Relaxed structures from a DFT study of a Si dangling bond (backed by two Si and one O) near the interface of HfO2/nitrided SiO2 on Si(001)

They can include metastable forms and reference structures, such as a clean host or a free molecule. Learned potentials proposed many of the starting structures, and made any amorphous part.

A periodic cell (H3Hf33N8O122Si124, charge -1), relaxed in r2SCAN:
290
Lattice="10.8885 0 0 0 10.8885 0 0.129 1.8907 38.3862" pbc="T T T"
O 2.242 8.239 0.035
Si 6.53 1.257 0.296
Si 1.677 2.237 0.257
Si 7.026 7.473 0.332
Si 9.161 9.768 0.333
Si 9.97 4.988 0.357
Si 4.724 10.559 0.422
Si 3.858 4.444 0.507
Si 1.227 7.166 0.813
Si 2.821 0.566 1.516
Si 5.551 3.152 1.508
Si 0.066 3.269 1.643
Si 8.245 5.961 1.645
Si 5.49 8.69 1.656
Si 8.132 0.419 1.775
Si 10.774 8.748 1.774
Si 2.738 5.867 1.984
Si 6.867 4.546 2.937
Si 1.42 10.11 2.945
Si 4.129 1.888 2.991
Si 9.567 1.872 2.976
Si 9.476 7.333 3.132
Si 4.151 7.353 3.086
Si 1.335 4.505 3.217
Si 6.812 9.95 3.154
Si 0.069 0.542 4.36
Si 5.434 0.496 4.4
Si 8.205 3.222 4.361
Si 5.535 5.94 4.369
Si 2.736 8.721 4.376
Si 2.783 3.177 4.461
Si 10.869 5.954 4.466
Si 8.163 8.649 4.526
Si 6.83 1.86 5.727
Si 4.145 4.596 5.743
Si 9.588 10.054 5.747
Si 1.4 1.841 5.812
Si 9.52 4.572 5.801
Si 1.395 7.334 5.752
Si 6.826 7.272 5.844
Si 4.084 10.044 5.791
Si 8.201 0.512 7.094
Si 0.03 3.227 7.149
Si 5.483 3.219 7.108
Si 2.771 5.958 7.095
Si 0.027 8.678 7.118
Si 2.741 0.487 7.184
Si 8.193 5.926 7.193
Si 5.448 8.668 7.152
Si 4.117 1.883 8.506
Si 9.53 1.857 8.491
Si 1.414 4.609 8.484
Si 6.806 4.567 8.506
Si 4.102 7.291 8.504
Si 9.595 7.3 8.516
Si 1.363 10.008 8.508
Si 6.847 10.047 8.484
Si 10.897 0.499 9.844
Si 8.185 3.239 9.848
Si 2.703 8.617 9.839
Si 8.198 8.655 9.838
Si 5.49 0.528 9.865
Si 2.761 3.26 9.871
Si 5.446 5.911 9.871
Si 0.093 5.956 9.899
Si 4.061 10.002 11.114
Si 1.355 1.895 11.178
Si 6.807 1.957 11.249
Si 9.591 4.562 11.196
Si 6.855 7.254 11.185
Si 9.574 9.99 11.205
Si 4.082 4.617 11.31
Si 1.472 7.265 11.34
Si 5.368 8.57 12.428
Si 2.746 11.416 12.45
Si 8.21 11.427 12.458
Si 0.058 3.259 12.615
Si 8.271 5.926 12.563
Si 0.065 8.64 12.608
Si 5.425 3.292 12.698
Si 2.802 5.918 12.837
Si 6.692 10.077 13.553
Si 9.558 1.808 13.887
Si 3.9 1.945 13.91
Si 1.436 10.062 13.863
Si 6.872 4.695 14.039
Si 9.641 7.263 13.998
Si 1.431 4.473 14.163
Si 4.296 7.306 14.177
Si 7.821 8.496 14.735
Si 5.156 11.187 14.926
Si 8.375 3.338 15.201
Si 3.018 8.988 15.216
Si 0.224 11.536 15.225
Si 6.485 6.7 15.348
Si 10.629 5.569 15.463
O 9.499 4.418 15.62
O 4.141 10.106 15.629
Si 2.503 2.889 15.667
O 1.25 1.73 15.866
O 5.995 0.937 16.139
H 7.967 9.134 16.054
O 10.337 10.68 16.401
O 7.836 2.726 16.623
O 2.273 8.536 16.612
O 7.261 6.713 16.91
O 10.815 5.873 17.091
Si 6.999 1.487 17.23
O 7.997 11.169 17.631
Si 9.407 10.373 17.667
O 4.468 7.809 17.829
O 9.252 8.737 17.837
O 2.313 6.244 17.879
Si 2.837 7.767 17.924
Si 7.98 7.722 18.01
O 6.049 2.014 18.434
Si 0.869 5.678 18.387
O 6.826 8.75 18.49
O 1.373 4.156 18.833
O 4.205 3.978 18.908
O 10.124 11.007 18.993
Si 5.426 8.23 19.066
Si 5.634 3.302 19.284
O 8.297 6.729 19.319
N 2.408 8.331 19.446
N 6.889 4.341 19.581
Si 2.771 4.209 19.674
O 0.259 6.411 19.726
O 2.72 11.077 19.824
O 5.716 6.891 19.954
O 4.827 9.428 19.959
Si 7.015 5.93 20.065
Si 3.225 9.583 20.216
O 8.402 1.925 20.287
Si 9.588 11.761 20.302
O 2.843 2.856 20.681
O 2.747 5.477 20.659
O 0.081 1.699 20.893
O 5.496 2.683 20.912
O 9.781 4.239 21.084
Hf 1.791 7.308 21.185
Hf 7.731 3.535 21.424
Hf 9.741 6.35 21.443
O 9.373 10.621 21.419
O 10.769 8.29 21.565
Hf 1.942 11.563 21.551
Si 4.096 2.755 21.73
N 7.58 5.702 21.67
Si 10.599 3.044 21.856
O 8.33 8.226 21.948
N 2.69 9.456 21.853
Si 9.577 9.22 22.155
O 0.62 5.924 22.308
O 3.62 1.391 22.489
O 1.07 3.347 22.61
O 9.333 2.515 22.728
O 4.086 3.977 22.792
O 2.992 6.781 22.85
O 5.493 8.183 23.033
Hf 7.13 7.143 23.232
O 7.004 3.409 23.384
Hf 2.156 4.976 23.353
O 1.36 11.327 23.481
Hf 3.661 8.557 23.642
O 9.209 6.362 23.656
O 9.698 9.6 23.735
O 1.447 8.381 24.284
Hf 8.365 2.318 24.535
Hf 5.347 4.136 24.531
Hf 3.064 1.282 24.57
O 4.937 2.122 24.619
O 7.102 11.581 24.745
O 6.382 5.888 24.751
Hf 0.565 10.007 24.919
O 1.093 5.651 24.95
O 3.59 10.287 25.019
O 2.043 3.016 25.053
O 3.605 4.927 25.12
O 7.506 8.302 25.052
O 9.819 11.844 25.065
O 9.911 3.665 25.173
Hf 9.949 5.657 25.319
Hf 8.315 10.102 25.319
O 3.751 7.666 25.486
Hf 0.325 2.296 25.963
Hf 1.951 7.24 25.964
O 1.492 11.505 25.997
O 9.951 9.499 26.274
O 7.724 2.571 26.443
Hf 5.781 1.419 26.456
Hf 6.929 6.858 26.522
O 5.333 3.602 26.606
O 8.502 5.737 26.62
O 3.656 1.622 26.691
O 1.436 9.075 26.736
Hf 3.212 3.784 26.816
O 10.879 6.714 27.021
Hf 3.064 10.402 27.172
O 5.59 8.19 27.308
O 7.709 10.887 27.257
O 5.101 10.634 27.524
O 10.224 1.804 27.633
O 1.397 3.245 27.588
O 2.634 5.949 27.615
O 5.853 5.77 27.91
O 8.11 8.215 27.991
Hf 10.096 8.507 27.972
Hf 8.29 1.788 28.271
O 6.211 1.947 28.415
Hf 6.572 9.552 28.506
Hf 4.392 7.179 28.59
O 3.093 8.803 28.616
O 1.925 11.243 28.65
O 3.873 3.811 28.829
Hf 5.919 3.913 28.771
Hf 0.912 5.76 28.832
Hf 0.731 1.975 29.194
O 7.919 3.619 29.279
O 0.571 7.691 29.334
O 10.318 10.042 29.251
O 10.684 4.141 29.476
O 5.614 8.319 29.812
Hf 1.535 9.603 29.913
O 9.543 1.737 30.012
O 7.349 10.518 30.227
O 4.615 6.067 30.311
O 2.049 5.672 30.353
O 1.957 2.898 30.599
Hf 9.261 3.775 30.812
Hf 3.416 4.378 30.783
O 5.551 3.603 30.869
O 0.865 11.603 30.927
O 8.776 5.657 31.092
O 3.024 9.801 31.143
Hf 9.746 10.915 31.224
O 0.19 9.257 31.624
Hf 5.449 7.483 31.704
Si 6.688 10.683 31.807
N 5.551 11.98 32.035
Si 6.076 2.682 32.13
O 7.774 2.764 32.287
O 10.954 4.069 32.331
N 5.707 9.399 32.343
Hf 1.166 2.241 32.405
Si 8.442 6.425 32.485
O 9.107 7.92 32.528
O 6.867 6.516 32.627
O 0.511 6.644 32.566
Hf 3.997 10.485 32.627
N 8.148 10.971 32.625
Si 10.714 8.118 32.702
N 10.173 12.469 32.708
O 3.106 3.875 32.799
O 3.985 6.966 32.888
Si 10.836 5.331 33.347
Si 8.601 12.446 33.301
O 5.609 3.466 33.476
O 2.619 12.054 33.478
O 9.243 5.58 33.636
O 2.929 9.484 33.972
Si 4.169 3.888 34.055
O 0.329 8.626 34.143
Si 3.978 6.809 34.49
O 1.076 2.54 34.839
O 0.683 5.051 34.763
Si 1.825 8.632 34.766
O 8.252 1.865 34.873
O 4.267 5.267 34.854
Si 2.524 1.764 35.004
O 2.49 7.175 35.021
O 3.715 2.814 35.188
O 5.146 7.702 35.208
Si 0.437 3.789 35.751
O 9.738 3.681 35.943
O 1.591 9.294 36.206
Si 8.673 2.51 36.32
O 2.534 11.684 36.253
O 4.241 9.703 36.619
Si 5.137 8.35 36.69
Si 2.73 10.205 36.87
O 7.393 3.098 37.148
O 1.209 3.744 37.148
O 6.58 8.742 37.298
O 9.557 12.391 37.259
H 9.595 6.363 37.443
H 4.631 12.092 37.391
O 4.457 7.255 37.645
O 2.916 5.266 38.272
O 8.249 10.485 38.26
O 0.377 8.004 38.382

A periodic cell (H3Hf33N8O122Si124, charge -1), relaxed in r2SCAN:
290
Lattice="10.8885 0 0 0 10.8885 0 0.129 1.8907 38.3862" pbc="T T T"
O 2.252 8.238 0.04
Si 6.527 1.263 0.292
Si 1.681 2.237 0.255
Si 7.026 7.479 0.323
Si 9.16 9.773 0.325
Si 9.972 4.993 0.35
Si 4.724 10.562 0.415
Si 3.854 4.449 0.503
Si 1.228 7.168 0.814
Si 2.825 0.568 1.512
Si 5.551 3.158 1.5
Si 0.066 3.272 1.633
Si 8.246 5.966 1.635
Si 5.492 8.693 1.649
Si 8.131 0.423 1.767
Si 10.774 8.754 1.765
Si 2.737 5.868 1.983
Si 6.869 4.549 2.929
Si 1.423 10.113 2.936
Si 4.133 1.891 2.983
Si 9.57 1.875 2.966
Si 9.478 7.336 3.124
Si 4.154 7.355 3.08
Si 6.814 9.953 3.146
Si 1.333 4.505 3.209
Si 0.073 0.547 4.348
Si 5.438 0.501 4.393
Si 2.784 3.179 4.449
Si 8.208 3.226 4.352
Si 5.537 5.942 4.36
Si 2.739 8.724 4.368
Si 10.87 5.958 4.457
Si 8.168 8.655 4.517
Si 6.837 1.865 5.72
Si 4.145 4.596 5.731
Si 1.396 7.338 5.743
Si 9.595 10.061 5.737
Si 1.404 1.845 5.803
Si 9.522 4.577 5.793
Si 6.831 7.277 5.831
Si 4.087 10.049 5.781
Si 8.21 0.517 7.087
Si 0.036 3.23 7.138
Si 5.485 3.222 7.094
Si 2.773 5.959 7.081
Si 0.03 8.683 7.109
Si 5.454 8.673 7.137
Si 2.744 0.493 7.176
Si 8.195 5.934 7.183
Si 4.127 1.884 8.493
Si 9.544 1.861 8.482
Si 1.417 4.612 8.471
Si 6.809 4.568 8.486
Si 4.108 7.293 8.482
Si 9.603 7.303 8.507
Si 1.366 10.014 8.498
Si 6.856 10.049 8.471
Si 5.498 0.525 9.843
Si 10.915 0.513 9.842
Si 2.763 3.258 9.848
Si 8.194 3.252 9.816
Si 2.712 8.617 9.807
Si 8.208 8.661 9.827
Si 5.459 5.923 9.852
Si 0.088 5.951 9.88
Si 4.078 9.981 11.088
Si 1.374 1.913 11.189
Si 6.823 1.965 11.207
Si 9.583 4.561 11.182
Si 6.868 7.26 11.173
Si 9.581 10 11.198
Si 4.084 4.623 11.28
Si 1.475 7.273 11.297
Si 5.383 8.571 12.404
Si 2.756 11.403 12.431
Si 8.213 11.45 12.445
Si 8.276 5.936 12.529
Si 0.089 3.242 12.639
Si 5.483 3.333 12.649
Si 0.08 8.635 12.589
Si 2.838 5.977 12.794
Si 6.707 10.078 13.538
Si 4.064 1.866 13.819
Si 9.559 1.813 13.897
Si 1.444 10.055 13.851
Si 6.893 4.727 14.032
Si 9.631 7.277 13.983
Si 1.328 4.682 14.105
Si 4.334 7.314 14.171
Si 1.995 2.538 14.584
Si 7.838 8.514 14.718
Si 5.209 11.127 14.96
Si 8.37 3.348 15.196
Si 3.018 8.972 15.199
Si 0.196 11.49 15.22
Si 6.508 6.723 15.334
Si 10.555 5.636 15.503
O 9.5 4.417 15.65
O 4.129 10.1 15.625
O 1.261 1.723 15.855
H 8.052 9.165 16.023
O 5.984 0.884 16.205
O 10.37 10.673 16.451
O 7.808 2.726 16.608
O 2.271 8.538 16.6
O 7.268 6.726 16.91
O 10.773 5.913 17.124
Si 7.007 1.485 17.251
Si 9.419 10.369 17.701
O 8.024 11.186 17.658
O 4.458 7.807 17.834
O 2.293 6.255 17.862
Si 2.827 7.776 17.919
O 9.25 8.737 17.861
Si 7.974 7.725 18.019
Si 0.856 5.695 18.397
O 6.057 2.02 18.451
O 6.817 8.756 18.488
O 1.373 4.167 18.81
O 4.187 3.954 18.874
O 10.129 10.992 19.035
Si 5.417 8.237 19.066
Si 5.623 3.307 19.291
O 8.287 6.735 19.331
N 2.393 8.341 19.44
N 6.869 4.353 19.592
Si 2.766 4.22 19.662
O 0.257 6.416 19.743
O 2.712 11.087 19.832
O 5.708 6.904 19.964
O 4.815 9.437 19.955
Si 7.005 5.941 20.078
Si 3.214 9.589 20.214
O 8.396 1.931 20.298
Si 9.58 11.765 20.329
O 2.759 5.504 20.622
O 2.826 2.881 20.684
O 0.074 1.706 20.91
O 5.472 2.696 20.916
O 9.774 4.248 21.092
Hf 1.79 7.309 21.186
Hf 7.723 3.546 21.432
Hf 9.734 6.358 21.463
O 9.36 10.634 21.455
O 10.762 8.297 21.578
Hf 1.929 11.554 21.564
Si 4.074 2.769 21.736
N 7.571 5.709 21.682
Si 10.592 3.054 21.867
N 2.681 9.455 21.853
O 8.323 8.232 21.961
Si 9.571 9.225 22.174
O 0.622 5.927 22.314
O 3.6 1.404 22.492
O 1.06 3.356 22.625
O 9.323 2.526 22.735
O 4.071 3.987 22.803
O 2.985 6.778 22.854
O 5.481 8.186 23.042
Hf 7.119 7.152 23.244
O 6.992 3.413 23.387
Hf 2.145 4.979 23.381
O 1.351 11.324 23.493
O 9.206 6.367 23.663
Hf 3.647 8.556 23.653
O 9.693 9.594 23.756
O 1.444 8.383 24.298
Hf 8.354 2.32 24.537
Hf 5.34 4.141 24.542
Hf 3.059 1.285 24.579
O 4.93 2.127 24.625
O 6.375 5.894 24.761
O 7.094 11.584 24.755
Hf 0.558 10.007 24.935
O 1.082 5.658 24.968
O 3.586 10.29 25.027
O 2.041 3.025 25.053
O 3.599 4.938 25.133
O 7.496 8.309 25.062
O 9.81 11.848 25.068
O 9.902 3.671 25.176
Hf 9.938 5.661 25.331
Hf 8.307 10.109 25.338
O 3.744 7.667 25.496
Hf 0.321 2.304 25.959
Hf 1.945 7.244 25.986
O 1.487 11.511 26.004
O 9.944 9.505 26.293
O 7.71 2.594 26.438
Hf 5.77 1.427 26.466
Hf 6.916 6.867 26.534
O 5.326 3.609 26.612
O 8.489 5.746 26.631
O 3.649 1.627 26.698
O 1.429 9.079 26.747
Hf 3.21 3.797 26.831
O 10.868 6.711 27.036
Hf 3.058 10.407 27.184
O 5.581 8.2 27.325
O 7.697 10.901 27.27
O 5.092 10.644 27.544
O 10.221 1.814 27.625
O 1.39 3.257 27.588
O 2.62 5.95 27.628
O 5.845 5.777 27.919
O 8.096 8.222 28.002
Hf 10.085 8.501 27.985
Hf 8.283 1.82 28.264
O 6.204 1.961 28.419
Hf 6.565 9.562 28.525
Hf 4.386 7.186 28.608
O 3.083 8.803 28.625
O 1.916 11.243 28.656
O 3.872 3.826 28.834
Hf 5.924 3.924 28.794
Hf 0.894 5.747 28.848
Hf 0.721 1.984 29.191
O 7.915 3.613 29.321
O 0.557 7.684 29.349
O 10.309 10.036 29.259
O 10.692 4.102 29.508
O 5.605 8.327 29.829
Hf 1.525 9.607 29.922
O 9.524 1.716 29.98
O 4.622 6.068 30.322
O 7.357 10.503 30.259
O 2.046 5.679 30.356
O 1.978 2.89 30.597
Hf 3.413 4.386 30.791
O 5.519 3.597 30.88
Hf 9.288 3.712 30.883
O 0.845 11.616 30.93
O 8.798 5.608 31.111
O 3.019 9.816 31.145
Hf 9.725 10.926 31.207
O 0.182 9.285 31.639
Hf 5.46 7.48 31.72
Si 6.691 10.678 31.837
Si 6.04 2.68 32.143
N 5.543 11.97 32.051
O 7.726 2.779 32.296
O 0.127 4.119 32.333
Hf 1.175 2.273 32.395
N 5.708 9.395 32.369
Si 8.459 6.407 32.482
O 9.107 7.912 32.504
N 10.118 1.714 32.607
O 6.882 6.501 32.623
O 0.536 6.682 32.588
Hf 3.99 10.482 32.637
N 8.158 10.986 32.645
Si 10.706 8.14 32.71
O 3.078 3.875 32.806
O 3.984 6.963 32.888
Si 8.583 12.485 33.288
Si 10.87 5.363 33.362
O 5.572 3.461 33.488
O 2.6 12.057 33.479
O 9.272 5.593 33.648
O 2.904 9.489 33.97
Si 4.136 3.892 34.068
O 0.3 8.654 34.158
Si 3.96 6.816 34.492
O 1.045 2.537 34.833
O 0.704 5.062 34.781
Si 1.803 8.641 34.772
O 8.269 1.891 34.866
O 4.239 5.273 34.861
Si 2.496 1.763 35.007
O 2.469 7.184 35.012
O 3.678 2.822 35.199
O 5.132 7.706 35.204
Si 0.436 3.796 35.757
O 9.736 3.706 35.955
O 1.583 9.296 36.217
Si 8.675 2.529 36.322
O 2.511 11.684 36.254
O 4.236 9.713 36.604
Si 5.13 8.358 36.687
Si 2.726 10.208 36.874
O 7.389 3.108 37.142
O 1.217 3.729 37.147
O 6.575 8.749 37.289
O 9.557 12.402 37.252
H 9.598 6.372 37.433
H 4.628 12.095 37.383
O 4.446 7.268 37.641
O 8.249 10.491 38.246
O 2.915 5.27 38.262
O 0.381 8.007 38.377

A periodic cell (H3Hf33N8O122Si124, net moment 1 μB), relaxed in r2SCAN:
290
Lattice="10.8885 0 0 0 10.8885 0 0.129 1.8907 38.3862" pbc="T T T"
O 0.243 6.118 0.001
O 2.25 8.243 0.043
Si 6.524 1.265 0.286
Si 1.676 2.24 0.251
Si 9.965 4.993 0.349
Si 7.022 7.479 0.319
Si 9.157 9.778 0.321
Si 4.717 10.567 0.412
Si 3.852 4.453 0.503
Si 1.226 7.173 0.808
Si 2.82 0.574 1.512
Si 5.546 3.16 1.5
Si 0.062 3.274 1.635
Si 8.241 5.969 1.636
Si 5.485 8.697 1.642
Si 8.126 0.426 1.766
Si 10.771 8.758 1.762
Si 2.732 5.872 1.982
Si 6.862 4.554 2.927
Si 1.416 10.118 2.934
Si 4.126 1.898 2.984
Si 9.562 1.879 2.965
Si 9.473 7.342 3.119
Si 4.147 7.362 3.075
Si 6.805 9.957 3.141
Si 1.328 4.511 3.21
Si 0.064 0.551 4.347
Si 8.2 3.231 4.349
Si 5.431 0.506 4.389
Si 5.531 5.95 4.356
Si 2.733 8.731 4.364
Si 2.779 3.186 4.454
Si 10.863 5.965 4.453
Si 8.159 8.659 4.512
Si 6.827 1.87 5.715
Si 4.142 4.608 5.732
Si 1.39 7.344 5.738
Si 9.583 10.064 5.733
Si 1.395 1.85 5.8
Si 9.516 4.583 5.787
Si 6.823 7.283 5.83
Si 4.081 10.055 5.777
Si 8.197 0.521 7.08
Si 0.025 3.237 7.134
Si 5.481 3.23 7.095
Si 2.767 5.971 7.08
Si 5.445 8.681 7.135
Si 10.911 8.688 7.104
Si 2.737 0.497 7.17
Si 8.19 5.938 7.177
Si 4.113 1.894 8.49
Si 9.526 1.868 8.474
Si 1.41 4.62 8.466
Si 6.805 4.581 8.49
Si 4.1 7.306 8.486
Si 9.59 7.312 8.502
Si 1.359 10.019 8.492
Si 6.845 10.056 8.47
Si 5.486 0.54 9.846
Si 10.89 0.508 9.827
Si 8.184 3.251 9.829
Si 2.699 8.63 9.821
Si 8.195 8.666 9.827
Si 2.758 3.275 9.853
Si 5.449 5.932 9.852
Si 0.09 5.966 9.88
Si 4.063 10.009 11.096
Si 1.348 1.911 11.155
Si 6.809 1.966 11.224
Si 9.582 4.581 11.179
Si 6.851 7.269 11.178
Si 9.572 10 11.192
Si 4.081 4.638 11.283
Si 1.466 7.28 11.316
Si 5.363 8.582 12.423
Si 2.713 11.403 12.417
Si 8.206 11.439 12.44
Si 10.918 3.252 12.593
Si 8.267 5.938 12.556
Si 0.062 8.646 12.595
Si 5.452 3.339 12.663
Si 2.83 5.965 12.809
Si 6.701 10.083 13.537
Si 3.981 1.894 13.82
Si 9.536 1.814 13.888
Si 1.436 10.055 13.858
Si 6.876 4.714 14.046
Si 9.629 7.283 13.99
Si 1.354 4.593 14.098
Si 4.303 7.331 14.188
Si 7.82 8.513 14.732
Si 5.196 11.174 14.937
Si 8.365 3.346 15.212
Si 3.023 9.009 15.229
Si 0.202 11.519 15.202
Si 2.407 2.858 15.286
Si 6.487 6.719 15.352
Si 10.584 5.618 15.489
O 9.504 4.421 15.596
O 4.15 10.131 15.633
O 1.268 1.752 15.78
H 7.98 9.164 16.038
O 5.996 1.008 16.119
O 10.366 10.704 16.42
O 7.852 2.745 16.642
O 2.269 8.59 16.616
O 7.267 6.723 16.893
O 10.782 5.889 17.102
Si 7.009 1.501 17.24
O 7.997 11.162 17.585
Si 9.409 10.376 17.672
O 2.283 6.28 17.812
O 4.458 7.82 17.817
O 9.246 8.74 17.813
Si 2.826 7.793 17.925
Si 7.975 7.725 18.016
O 6.058 2.002 18.443
Si 0.87 5.697 18.388
O 6.815 8.755 18.47
O 4.205 3.942 18.845
O 1.404 4.168 18.769
O 10.104 11.009 18.998
Si 5.418 8.231 19.061
Si 5.634 3.297 19.29
O 8.29 6.73 19.307
N 2.396 8.341 19.444
Si 2.79 4.221 19.639
N 6.886 4.339 19.576
O 0.263 6.405 19.728
O 2.719 11.082 19.837
O 5.717 6.888 19.936
O 4.821 9.427 19.954
Si 7.016 5.927 20.066
Si 3.219 9.585 20.223
O 8.389 1.911 20.291
Si 9.582 11.758 20.322
O 2.788 5.529 20.559
O 2.836 2.898 20.671
O 0.078 1.696 20.895
O 5.473 2.694 20.908
O 9.782 4.234 21.089
Hf 1.804 7.285 21.191
Hf 7.733 3.536 21.436
O 9.392 10.606 21.427
Hf 9.744 6.341 21.488
O 10.773 8.269 21.586
Hf 1.928 11.539 21.574
Si 4.073 2.771 21.731
N 7.576 5.701 21.67
Si 10.599 3.039 21.865
N 2.687 9.445 21.857
O 8.331 8.219 21.957
Si 9.583 9.207 22.173
O 0.642 5.893 22.304
O 3.596 1.406 22.485
O 1.069 3.331 22.622
O 9.325 2.509 22.725
O 4.075 3.985 22.801
O 2.987 6.752 22.857
O 5.478 8.17 23.032
Hf 7.117 7.147 23.244
O 7 3.407 23.382
Hf 2.147 4.951 23.411
O 1.354 11.312 23.495
O 9.221 6.349 23.651
Hf 3.646 8.538 23.661
O 9.698 9.589 23.751
O 1.448 8.371 24.3
Hf 8.358 2.309 24.536
Hf 5.347 4.133 24.545
Hf 3.067 1.276 24.58
O 4.936 2.118 24.619
O 6.381 5.887 24.755
O 7.099 11.576 24.751
Hf 0.562 9.997 24.939
O 2.046 3.022 25.042
O 1.081 5.65 24.979
O 3.589 10.279 25.025
O 3.606 4.929 25.137
O 7.5 8.299 25.052
O 9.814 11.839 25.067
O 9.907 3.664 25.17
Hf 9.936 5.652 25.337
Hf 8.309 10.101 25.338
O 3.745 7.653 25.5
Hf 0.327 2.296 25.957
Hf 1.945 7.237 25.997
O 1.493 11.506 26.002
O 9.946 9.492 26.29
O 7.713 2.589 26.432
Hf 5.775 1.421 26.467
Hf 6.914 6.863 26.534
O 5.331 3.601 26.61
O 8.486 5.737 26.629
O 3.653 1.621 26.694
O 1.431 9.074 26.748
Hf 3.216 3.791 26.837
O 10.866 6.704 27.04
Hf 3.062 10.401 27.188
O 5.582 8.198 27.325
O 7.697 10.897 27.267
O 5.094 10.641 27.549
O 10.224 1.809 27.62
O 1.395 3.243 27.583
O 2.618 5.942 27.632
O 5.844 5.771 27.916
O 8.095 8.216 27.996
Hf 10.084 8.495 27.988
Hf 8.287 1.819 28.261
O 6.209 1.959 28.418
Hf 6.568 9.558 28.527
Hf 4.388 7.181 28.611
O 3.084 8.797 28.627
O 1.919 11.236 28.658
O 3.875 3.821 28.834
Hf 5.929 3.921 28.799
Hf 0.894 5.742 28.855
Hf 0.722 1.977 29.188
O 7.919 3.609 29.322
O 10.309 10.031 29.257
O 0.556 7.68 29.352
O 10.698 4.091 29.51
O 5.608 8.322 29.83
Hf 1.525 9.601 29.924
O 9.524 1.71 29.974
O 4.629 6.059 30.321
O 7.366 10.493 30.264
O 2.05 5.676 30.359
O 1.984 2.882 30.593
Hf 3.415 4.381 30.791
O 5.516 3.59 30.882
Hf 9.294 3.702 30.888
O 0.843 11.612 30.929
O 8.806 5.6 31.116
O 3.014 9.8 31.155
Hf 9.721 10.922 31.203
O 0.175 9.283 31.64
Hf 5.467 7.471 31.719
Si 6.694 10.67 31.841
Si 6.035 2.671 32.144
N 5.543 11.96 32.051
O 7.72 2.776 32.297
O 0.141 4.12 32.331
Hf 1.178 2.269 32.387
N 5.711 9.386 32.373
Si 8.463 6.397 32.487
O 9.108 7.905 32.516
N 10.112 1.728 32.593
O 6.886 6.49 32.627
O 0.542 6.685 32.595
Hf 3.994 10.473 32.638
Si 10.706 8.141 32.715
N 8.161 10.983 32.65
O 3.074 3.868 32.808
O 3.988 6.958 32.888
Si 8.582 12.488 33.282
Si 10.878 5.361 33.361
O 5.566 3.445 33.493
O 2.594 12.052 33.48
O 9.28 5.583 33.652
O 2.917 9.492 33.992
Si 4.132 3.884 34.069
O 0.307 8.66 34.161
Si 3.961 6.807 34.488
O 1.035 2.526 34.844
O 0.709 5.057 34.783
Si 1.808 8.635 34.774
O 8.273 1.895 34.865
O 4.242 5.266 34.863
Si 2.489 1.756 35.006
O 2.471 7.176 35.01
O 3.666 2.819 35.205
O 5.13 7.699 35.209
Si 0.434 3.793 35.755
O 9.735 3.714 35.969
O 1.591 9.274 36.23
Si 8.674 2.534 36.316
O 2.507 11.677 36.255
O 4.243 9.716 36.621
Si 5.131 8.357 36.684
Si 2.727 10.203 36.871
O 7.386 3.109 37.145
O 1.212 3.73 37.152
O 6.578 8.744 37.29
O 9.551 12.406 37.255
H 9.589 6.369 37.436
H 4.614 12.106 37.382
O 4.452 7.273 37.652
O 2.91 5.274 38.272
O 8.246 10.492 38.257
